Relaxed structures: CuBi with In on 2 of 12 Bi sites

The cell and atoms relaxed within their starting symmetry. The learned potential PET-MAD chose the sites of any additives.

The crystal (Bi10Cu12In2), relaxed in r2SCAN:
{"group": "P-1", "cell": {"a": 6.607, "b": 9.184, "c": 9.757, "alpha": 68.63, "beta": 80.82, "gamma": 74.0}, "sites": [["Bi", "2i", 0.039, 0.3142, 0.3481], ["Bi", "2i", 0.2354, 0.688, 0.0416], ["Bi", "2i", 0.2811, 0.2558, 0.0092], ["Bi", "2i", 0.4144, 0.2966, 0.6562], ["Bi", "2i", 0.4432, 0.7437, 0.6708], ["Cu", "1a", 0, 0, 0], ["Cu", "1b", 0, 0, 0.5], ["Cu", "2i", 0.0352, 0.8923, 0.7823], ["Cu", "2i", 0.3157, 0.0683, 0.5649], ["Cu", "2i", 0.3241, 0.0224, 0.3245], ["Cu", "2i", 0.336, 0.9832, 0.8374], ["Cu", "2i", 0.3573, 0.9327, 0.107], ["In", "2i", 0.0649, 0.7926, 0.3146]]}
